Relaxed structures from a DFT study of an interstitial O2 molecule in amorphous In-Zn oxide (In:Zn = 5:1)

They can include metastable forms and reference structures, such as a clean host or a free molecule. Learned potentials proposed many of the starting structures, and made any amorphous part.

A periodic cell (In60O104Zn12, charge -2), relaxed in r2SCAN:
176
Lattice="13.2382 0 0 0 13.2382 0 0 0 13.2382" pbc="T T T"
In 9.208 4.848 0.023
O 7.341 1.843 0.17
In 11.166 1.662 0.294
Zn 7.276 8.132 0.304
In 13.06 12.216 0.275
O 5.919 6.692 0.539
O 12.224 8.479 0.483
Zn 7.866 12.998 0.493
In 5.419 11.06 0.623
In 5.351 1.845 0.722
In 3.958 7.618 0.933
O 10.504 6.137 1
O 2.034 8.575 0.961
O 11.233 11.353 1.016
O 10.251 3.341 1.107
O 2.551 6.044 1.157
O 9.395 0.613 1.448
O 1.425 3.277 1.352
In 3.362 4.242 1.419
In 0.612 7.175 1.413
In 2.515 10.495 1.491
O 12.378 0.629 1.618
O 4.561 12.865 1.606
In 1.725 1.223 1.721
O 7.827 4.624 1.766
O 4.48 9.643 1.758
O 3.701 2.238 2.025
O 0.643 11.137 1.973
O 3.159 12.641 2.021
O 9.969 9.301 2.092
O 7.117 11.549 2.063
In 8.381 2.503 2.153
Zn 9.634 7.373 2.192
In 12.116 9.76 2.209
O 13.094 5.445 2.27
O 7.721 7.89 2.259
In 6.498 6.071 2.547
In 11.143 4.611 2.567
In 10.827 12.766 2.638
O 6.425 1.763 2.71
O 4.759 7.326 3.008
In 8.175 9.924 3.104
O 4.63 4.658 3.23
In 5.965 12.973 3.315
O 12.93 8.146 3.372
O 1.181 0.514 3.556
O 9.637 3.376 3.735
O 10.209 6.186 3.72
O 12.006 11.346 3.715
O 12.402 3.384 3.806
In 4.621 9.346 3.844
O 2.477 9.876 3.793
In 4.345 2.705 3.962
In 0.777 4.643 4.018
In 0.89 11.685 4.018
O 10.166 0.57 4.28
O 9.436 10.979 4.387
O 4.872 11.377 4.4
O 1.973 6.401 4.54
O 4.569 0.786 4.641
In 4.044 6.178 4.641
O 6.74 9.457 4.565
Zn 11.699 7.056 4.673
O 2.276 3.23 4.792
O 6.881 5.909 4.778
In 1.265 8.492 4.761
In 11.134 2.245 4.94
In 8.873 4.945 4.905
O 7.198 13.069 5.082
In 11.265 10.315 5.41
In 1.322 1.298 5.462
O 12.899 5.754 5.627
Zn 6.676 7.761 5.608
O 4.582 8.025 5.607
O 0.2 10.163 5.559
Zn 3.687 12.475 5.562
O 10.8 8.371 5.732
In 9.234 12.608 5.675
O 1.826 12.382 5.768
O 7.836 3.304 5.902
In 6.355 11.156 5.912
O 12.601 1.13 5.97
O 5.025 3.122 5.993
In 5.988 1.202 6.232
Zn 6.375 4.514 6.281
O 9.833 5.51 6.645
O 3.657 5.527 6.711
O 1.723 8.144 6.846
O 10.874 3.009 6.898
In 1.519 6.106 6.879
In 3.143 3.454 6.978
O 11.144 11.699 6.963
O 5.071 12.621 6.987
O 2.676 1.457 7.098
O 7.802 7.953 7.086
O 8.115 11.365 7.081
In 11.821 4.814 7.225
O 9.553 0.755 7.274
In 0.908 11.07 7.324
O 1.092 4.118 7.377
In 9.819 7.462 7.388
In 3.716 8.799 7.402
O 5.571 9.907 7.479
In 8.856 2.752 7.588
In 11.718 0.518 7.773
O 2.855 10.656 7.933
O 6.978 1.409 8.03
O 6.519 5.086 8.076
O 11.796 6.797 8.133
In 7.554 9.624 8.292
O 0.371 12.852 8.264
O 12.963 9.881 8.641
In 8.191 12.922 8.6
O 9.701 9.237 8.662
In 4.692 5.688 8.799
In 4.691 11.476 8.78
In 2.232 0.456 8.856
O 4.21 7.648 9.019
In 11.128 10.701 8.981
O 3.489 3.994 9.131
In 13.224 7.905 9.176
O 1.377 6.263 9.268
O 12.242 4.367 9.353
O 6.782 11.52 9.394
O 10.089 12.377 9.418
In 1.155 4.095 9.511
O 9.264 6.592 9.508
Zn 5.779 1.212 9.576
O 8.951 3.445 9.552
O 4.211 0.122 9.732
O 11.872 1.45 9.65
In 7.72 5.252 9.786
Zn 11.11 5.934 9.958
O 1.685 2.092 10.128
O 7.348 9.007 10.295
O 4.25 10.194 10.409
O 7.894 0.526 10.527
O 5.845 2.862 10.524
In 10.988 3.143 10.569
O 5.905 6.168 10.605
In 9.509 8.381 10.631
O 1.788 12.459 10.562
In 5.275 8.326 10.797
O 1.155 8.56 10.827
O 11.678 7.607 10.861
In 0.167 0.948 11.092
In 3.842 3.214 11.164
O 10.848 10.084 11.196
In 2.254 10.327 11.156
In 9.879 13.098 11.297
In 7.744 2.43 11.404
In 1.994 6.703 11.399
In 7.067 11.017 11.36
O 2.083 4.502 11.504
O 10.678 4.984 11.69
O 9.815 1.934 11.881
O 7.717 4.562 11.873
Zn 12.646 9.243 11.878
O 3.754 7.552 12.039
In 3.212 13.029 11.991
O 11.804 13.229 12.116
O 12.583 2.733 12.177
O 0.557 10.696 12.341
O 3.98 1.56 12.417
Zn 5.934 5.324 12.401
O 8.809 11.642 12.466
O 6.203 9.494 12.634
O 6.216 12.496 12.628
O 0.276 6.205 12.675
Zn 11.56 6.721 12.677
O 9.024 8.258 12.67
O 3.394 11.15 12.859
O 1.348 0.445 13.015
In 0.532 4.194 13.026
O 4.739 3.957 13.085
In 10.03 10.035 13.202

A periodic cell (In60O104Zn12, charge -2), relaxed in HSE06:
176
Lattice="13.2382 0 0 0 13.2382 0 0 0 13.2382" pbc="T T T"
In 9.219 4.821 0.009
O 7.34 1.86 0.139
In 11.157 1.661 0.283
Zn 7.262 8.156 0.304
In 13.057 12.231 0.293
O 5.922 6.699 0.546
O 12.272 8.445 0.517
Zn 7.874 13.014 0.482
In 5.417 11.064 0.624
In 5.362 1.845 0.72
In 3.964 7.613 0.933
O 10.491 6.124 0.978
O 2.047 8.56 0.986
O 11.245 11.346 1.022
O 10.262 3.339 1.107
O 2.578 6.043 1.188
O 1.453 3.276 1.312
In 3.378 4.244 1.426
In 0.638 7.148 1.431
O 9.398 0.62 1.452
In 2.516 10.48 1.5
O 12.351 0.631 1.609
O 4.551 12.854 1.618
In 1.748 1.239 1.742
O 7.816 4.622 1.738
O 4.481 9.642 1.751
O 3.719 2.245 2.031
O 0.652 11.136 1.981
O 3.17 12.639 1.996
In 8.381 2.511 2.138
O 9.973 9.316 2.085
O 7.115 11.529 2.074
Zn 9.644 7.381 2.171
In 12.121 9.753 2.206
O 13.089 5.469 2.332
O 7.732 7.903 2.253
In 6.527 6.091 2.547
In 11.142 4.615 2.565
In 10.833 12.778 2.635
O 6.466 1.703 2.652
O 4.781 7.319 3.006
In 8.188 9.931 3.109
O 4.595 4.644 3.263
In 5.972 12.966 3.308
O 12.936 8.169 3.393
O 1.174 0.53 3.557
O 9.62 3.38 3.723
O 10.215 6.185 3.705
O 12.001 11.345 3.706
O 12.38 3.401 3.822
In 4.636 9.342 3.832
O 2.497 9.868 3.792
In 4.266 2.711 3.997
In 0.877 11.697 4.01
In 0.747 4.657 4.064
O 10.2 0.553 4.301
O 9.434 10.976 4.413
O 4.888 11.368 4.389
O 4.572 0.791 4.619
In 4.029 6.192 4.628
O 1.966 6.403 4.552
O 6.748 9.462 4.556
Zn 11.688 7.067 4.68
O 2.239 3.223 4.801
O 6.909 5.907 4.76
In 1.273 8.51 4.757
In 11.12 2.256 4.942
In 8.889 4.947 4.912
O 7.185 13.065 5.084
In 11.276 10.335 5.41
In 1.307 1.29 5.475
Zn 3.683 12.455 5.53
Zn 6.696 7.759 5.598
O 4.593 8.027 5.594
O 0.211 10.182 5.555
O 12.899 5.764 5.662
O 1.818 12.39 5.745
In 9.207 12.615 5.666
O 10.829 8.401 5.755
O 7.861 3.337 5.922
In 6.349 11.144 5.912
O 12.597 1.184 6.003
O 5.016 3.096 6.006
In 5.95 1.168 6.234
Zn 6.373 4.498 6.284
O 9.856 5.584 6.606
O 3.667 5.521 6.699
O 1.755 8.142 6.816
O 10.823 3.063 6.857
In 1.533 6.123 6.871
In 3.148 3.461 6.998
O 11.171 11.683 6.988
O 5.057 12.597 6.966
O 2.651 1.477 7.101
O 7.819 7.988 7.077
O 8.1 11.367 7.083
In 11.786 4.844 7.228
O 9.567 0.732 7.28
In 0.919 11.055 7.322
O 1.133 4.156 7.391
In 9.826 7.499 7.389
In 3.732 8.794 7.389
O 5.576 9.91 7.483
In 8.849 2.713 7.588
In 11.733 0.474 7.76
O 2.869 10.649 7.881
O 6.977 1.376 8
O 6.515 5.1 8.076
O 11.778 6.805 8.167
In 7.548 9.627 8.301
O 0.398 12.837 8.251
O 12.97 9.864 8.648
In 8.186 12.902 8.597
O 9.695 9.236 8.69
In 4.699 5.688 8.801
In 4.677 11.469 8.775
In 2.228 0.475 8.861
O 4.226 7.643 8.997
In 11.138 10.677 8.988
O 3.505 3.999 9.141
In 13.191 7.898 9.233
O 12.235 4.345 9.331
O 1.356 6.278 9.309
O 6.759 11.53 9.41
O 10.044 12.303 9.435
O 8.946 3.448 9.53
In 1.156 4.11 9.503
O 9.243 6.6 9.53
Zn 5.784 1.191 9.57
O 11.813 1.394 9.645
O 4.194 0.118 9.678
In 7.713 5.254 9.778
Zn 11.084 5.919 9.965
O 1.619 2.097 10.1
O 7.33 9.018 10.292
O 4.192 10.174 10.384
O 7.911 0.551 10.496
O 5.849 2.844 10.514
In 10.984 3.127 10.545
O 5.902 6.167 10.603
In 9.509 8.378 10.646
O 1.769 12.5 10.589
In 5.251 8.331 10.787
O 11.672 7.576 10.886
O 1.142 8.567 10.867
In 0.139 0.934 11.069
In 3.875 3.224 11.171
O 10.876 10.052 11.214
In 2.238 10.341 11.176
In 9.891 13.121 11.264
In 7.745 2.435 11.387
In 1.988 6.705 11.408
In 7.078 11.014 11.364
O 2.105 4.491 11.483
O 10.682 4.944 11.68
O 9.818 1.934 11.871
O 7.73 4.562 11.859
Zn 12.658 9.242 11.93
O 3.751 7.532 12.038
In 3.145 13.047 12.052
O 11.803 13.225 12.116
O 12.578 2.713 12.155
O 4.006 1.547 12.397
Zn 5.951 5.33 12.409
O 0.563 10.721 12.363
O 8.826 11.665 12.435
O 6.182 9.508 12.619
O 6.242 12.476 12.641
O 0.304 6.156 12.699
Zn 11.593 6.69 12.688
O 9.007 8.32 12.668
O 3.385 11.162 12.865
In 0.569 4.139 12.965
O 1.331 0.469 13.055
O 4.74 3.955 13.085
In 10.023 10.074 13.193
